Relaxed structures: P6/mmm CoSn(10-10) on I-42d AgGaSe2(110)

2 cells of CoSn(10-10) on 1 of AgGaSe2(110), with [1-21-3] along [1-11]; the film is strained by +4.7% and +1.3% in the plane and −1.9% along its normal. The learned potential PET-MAD placed the film on the substrate, for up to three pairs of terminations. DFT then relaxed up to 6 Å on each side of the interface, with the rest of the substrate held and the rest of the film rigid, and the same atoms of each slab alone.

The slab of I-42d AgGaSe2(110) alone (11 Ag, 11 Ga and 22 Se atoms), relaxed in r2SCAN+rVV10:
44
Lattice="6.9204 0 0 -1.7505 6.6954 0 0 0 35.84" pbc="T T F"
Se 2.889 6.029 6.786
Se 0 2.494 7.447
Ga 6.448 0.194 7.903
Ag 2.323 3.78 7.892
Ag 2.001 6.541 9.203
Se -0.65 5.835 9.351
Ga 6.018 3.424 9.461
Se 3.772 2.532 9.65
Se 0.272 2.64 11.446
Ag 6.903 0.014 11.591
Ga 2.578 3.335 11.581
Se 2.694 5.754 11.672
Se 3.589 2.408 13.561
Ga 3.46 0 13.691
Ag -0.875 3.348 13.691
Se -0.587 5.961 13.821
Se 2.873 5.961 15.676
Ga 0 0 15.806
Ag 2.585 3.348 15.806
Se 0.129 2.408 15.936
Se -0.746 5.755 17.79
Ag 3.46 0 17.921
Ga -0.875 3.348 17.921
Se 3.748 2.614 18.05
Se 0.288 2.614 19.905
Ag 0 0 20.035
Ga 2.585 3.348 20.035
Se 2.714 5.755 20.165
Se 3.589 2.408 22.02
Ga 3.46 0 22.15
Ag -0.875 3.348 22.15
Se -0.587 5.961 22.28
Se 2.866 5.993 24.174
Ga 0.011 0.012 24.255
Ag 2.565 3.369 24.252
Se 0.103 2.416 24.397
Se -0.67 5.747 26.193
Ga 5.973 3.346 26.383
Se 3.701 2.492 26.486
Ag 1.926 6.441 26.663
Ag 6.415 0.146 27.933
Ga 2.285 3.749 27.929
Se 0.181 2.701 28.393
Se 2.662 5.711 29.056

The strained slab of P6/mmm CoSn(10-10) alone (18 Co and 18 Sn atoms), relaxed in r2SCAN+rVV10:
36
Lattice="6.9204 0 0 -1.7505 6.6954 0 0 0 25.6" pbc="T T F"
Sn 2.62 0.141 6.962
Co 0.455 1.817 6.974
Sn 5.205 3.489 6.962
Co 3.04 5.165 6.974
Sn 6.084 0.143 8.262
Sn 1.748 3.491 8.262
Co 1.516 0.998 9.136
Co -0.606 2.636 9.135
Co 4.101 4.346 9.136
Co 1.979 5.984 9.135
Sn 3.916 1.817 9.783
Sn -0.42 5.165 9.783
Co 2.624 0.142 11.318
Sn 0.456 1.818 11.336
Co 5.209 3.49 11.318
Sn 3.041 5.166 11.336
Sn 3.919 1.816 12.819
Sn -0.417 5.163 12.819
Co 1.541 0.982 13.53
Co -0.625 2.656 13.535
Co 4.126 4.33 13.53
Co 1.96 6.004 13.535
Sn 6.086 0.142 14.289
Sn 1.751 3.49 14.289
Sn 2.622 0.145 15.689
Sn 5.207 3.493 15.689
Co 0.454 1.819 15.789
Co 3.039 5.167 15.789
Sn 6.084 0.145 17.405
Sn 1.748 3.492 17.405
Co 1.603 0.932 17.829
Co -0.693 2.706 17.828
Co 4.188 4.28 17.829
Co 1.892 6.053 17.828
Sn 3.915 1.819 18.652
Sn -0.42 5.167 18.652

The interface (11 Ag, 18 Co, 11 Ga, 22 Se and 18 Sn atoms), relaxed in r2SCAN+rVV10:
80
Lattice="6.9204 0 0 -1.7505 6.6954 0 0 0 50.4" pbc="T T F"
Se 2.889 6.029 7.678
Se 0 2.494 8.339
Ga 6.448 0.194 8.795
Ag 2.323 3.78 8.784
Ag 2.001 6.541 10.095
Se -0.65 5.835 10.243
Ga 6.018 3.424 10.353
Se 3.772 2.532 10.542
Se 0.272 2.64 12.338
Ag 6.903 0.014 12.483
Ga 2.578 3.335 12.473
Se 2.694 5.754 12.564
Se 3.589 2.408 14.453
Ga 3.46 0 14.583
Ag -0.875 3.348 14.583
Se -0.587 5.961 14.713
Se 2.873 5.961 16.568
Ga 0 0 16.698
Ag 2.585 3.348 16.698
Se 0.129 2.408 16.828
Se -0.746 5.755 18.682
Ag 3.46 0 18.812
Ga -0.875 3.348 18.812
Se 3.748 2.614 18.943
Se 0.288 2.614 20.797
Ag 0 0 20.927
Ga 2.585 3.348 20.927
Se 2.714 5.755 21.057
Se 3.589 2.408 22.912
Ga 3.46 0 23.042
Ag -0.875 3.348 23.042
Se -0.587 5.961 23.172
Se 2.926 5.91 24.966
Ga 0.026 0.018 25.172
Se 0.202 2.428 25.233
Ag 2.725 3.268 25.297
Ag 3.37 0.14 27.015
Ga -0.846 3.379 27.172
Se -0.76 5.802 27.203
Se 3.839 2.646 27.582
Se 0.514 2.609 29.048
Se 2.921 5.834 29.107
Ga 2.888 3.445 29.813
Ag -1.55 6.691 29.784
Sn 3.413 0.123 31.185
Sn -0.872 3.479 31.216
Co 3.675 2.626 31.896
Co 5.792 0.974 32.082
Co 1.45 4.34 32.13
Co -0.58 5.896 32.142
Sn 1.287 1.774 32.602
Sn 3.877 5.142 32.62
Co 0.01 0.103 34.181
Sn 4.737 1.793 34.203
Co 2.62 3.42 34.162
Sn 0.422 5.12 34.282
Sn 1.292 1.779 35.672
Sn 3.877 5.125 35.673
Co 5.833 0.943 36.407
Co 3.667 2.617 36.411
Co 1.498 4.291 36.407
Co -0.668 5.965 36.411
Sn 3.458 0.103 37.121
Sn -0.877 3.45 37.121
Sn -0.008 0.105 38.608
Co 4.747 1.781 38.623
Sn 2.577 3.453 38.608
Co 0.412 5.129 38.623
Sn 3.455 0.105 40.145
Sn -0.881 3.453 40.145
Co 5.858 0.922 40.821
Co 3.636 2.638 40.817
Co 1.523 4.27 40.821
Co -0.699 5.986 40.817
Sn 1.287 1.778 41.669
Sn 3.872 5.125 41.669
Co -0.007 0.106 42.963
Sn 4.737 1.774 42.994
Co 2.578 3.454 42.963
Sn 0.401 5.122 42.994

The strained slab of P6/mmm CoSn(10-10) alone (18 Co and 18 Sn atoms), relaxed in r2SCAN+rVV10:
36
Lattice="6.9204 0 0 -1.7505 6.6954 0 0 0 25.6" pbc="T T F"
Sn 5.026 2.609 7.042
Sn 0.691 5.957 7.042
Co 4.738 0.16 7.783
Co 2.73 1.71 7.782
Co 0.402 3.507 7.783
Co 5.315 5.058 7.782
Sn 0.273 0.935 8.216
Sn 2.858 4.283 8.216
Co 1.566 2.608 9.805
Co 4.151 5.956 9.805
Sn 3.733 0.935 9.935
Sn -0.602 4.283 9.935
Sn 0.275 0.934 11.306
Sn 2.86 4.282 11.306
Co 4.817 0.098 12.066
Co 2.651 1.773 12.071
Co 0.482 3.446 12.066
Co 5.236 5.12 12.071
Sn 5.027 2.606 12.781
Sn 0.692 5.953 12.781
Co 3.731 0.936 14.282
Sn 1.561 2.608 14.268
Co -0.604 4.284 14.282
Sn 4.146 5.956 14.268
Sn 5.024 2.608 15.804
Sn 0.688 5.956 15.804
Co 4.843 0.078 16.481
Co 2.62 1.793 16.476
Co 0.507 3.425 16.481
Co 5.205 5.141 16.476
Sn 0.271 0.933 17.329
Sn 2.856 4.28 17.329
Co 1.562 2.609 18.622
Co 4.147 5.957 18.622
Sn 3.721 0.929 18.653
Sn -0.615 4.277 18.653
